Relaxed surfaces of Ta5CuC4 (P63/mmc)

Miller indices refer to the conventional cell with roughly a = 3.1 Å, c = 28.1 Å. A slab's termination, or an adsorbate's site, needn't be the most stable one. Unless it was free, the lattice is the bulk crystal's, which may come from another functional.

A (0001) slab (8 C, 2 Cu and 10 Ta atoms), relaxed in r2SCAN with the first 13 atoms held:
20
Lattice="3.1505 0 0 -1.5752 2.7284 0 0 0 41.204" pbc="T T F"
Ta 0 1.819 11.949
C 1.575 0.909 13.264
Ta 0 0 14.536
C 0 1.819 15.807
Ta 1.575 0.909 17.123
C 0 0 18.441
Ta 0 1.819 19.582
Cu 1.575 0.909 21.622
Ta 0 1.819 23.662
C 0 0 24.803
Ta 1.575 0.909 26.12
C 0 1.819 27.436
Ta 0 0 28.708
Cu 0 1.819 7.526
Ta 1.575 0.909 9.473
C 0 0 10.631
C 1.575 0.909 29.993
Ta 0 1.819 31.31
C 0 0 32.626
Ta 1.575 0.909 33.741
